Monoclinic AlGa2AsO7 from first principles

This crystal was derived from Al3PO7 (R3m; itself a constructed crystal) by replacing 66.7% of the Al by Ga in an ordered pattern, then replacing P by As.

r2SCAN: meta-GGA DFT (our DFT code), gave the structure
HSE06: hybrid DFT (VASP), at the r2SCAN geometry
PBEsol: plane-wave DFT (our DFT code), relaxed for itself

Computing times, on virtual CPUs of a shared AMD EPYC server
Method | k-points | One run
r2SCAN (our DFT code) | 6×6×6 | 98 s on 1 CPU
PBEsol (our DFT code) | 6×6×6 | 54 s on 1 CPU
r2SCAN+D3(BJ) (our DFT code) | 6×6×6 | 46 s on 1 CPU
TASK (VASP) | 6×6×6 | not given
M06-SX (VASP) | 3×3×3 | not given
HSE06 (VASP) | 3×3×3 | not given
HSE06+BSE (VASP) | 6×6×6 | not given
One run is the wall time to compute the 11-atom cell from scratch, at fixed geometry with those k-points, plus any analysis of its bands, orbitals and charges, which differs between methods. The time of a method with +BSE in its name includes its semilocal bands and screening, but not the run whose gap it borrows.

Monoclinic, Cm (No. 8), with a = 6.371 Å, b = 8.055 Å, c = 5.079 Å, β = 108.6°
O 2a (0.836, 0, 0.834), 4b (0.164, 0.186, 0.970), 2a (0.979, 0, 0.369), 4b (0.095, 0.326, 0.410), 2a (0.404, 0, 0.753)
Ga 4b (0.425, 0.310, 0.126)
Al 2a (0.122, 0, 0.746)
As 2a (0.582, 0, 0.577)

Al has 5 O at 1.79 to 2.01 Å; Ga has 5 O at 1.86 to 2.08 Å; As has 4 O at 1.65 to 1.72 Å.

Band gap (eV): r2SCAN gives 3.86, HSE06 gives 5.08, PBEsol gives 3.00
Formation energy (eV/atom): r2SCAN gives −2.104, PBEsol gives −1.951
Volume per atom (Å³): r2SCAN gives 11.23, PBEsol gives 11.29
Mean static permittivity: r2SCAN gives 9.0
Bulk modulus (GPa): PBEsol gives 154
Harmonic-mean electron mass (m_e): r2SCAN gives 0.348, PBEsol gives 0.326

In r2SCAN the gap is indirect; the valence edge is mainly O p; the conduction edge is mainly Ga s and O s. Excitons were added by the Bethe-Salpeter equation (HSE06+BSE, in VASP), on r2SCAN bands moved rigidly to the gap of HSE06. The equation's k-mesh and limited bands can put its refractive index 5% off, or 10% near the absorption edge. HSE06's gap is often 1 to 3 eV too narrow in a wide-gap crystal, and about 1 eV in a thin film, which puts the excitons too low by as much, and an index up to 15% too high. In HSE06+BSE, the mean refractive index at 589 nm is 1.85.

At 0 K, r2SCAN finds no imaginary vibration at the zone centre, though PBEsol finds a vibration that is very soft or unstable.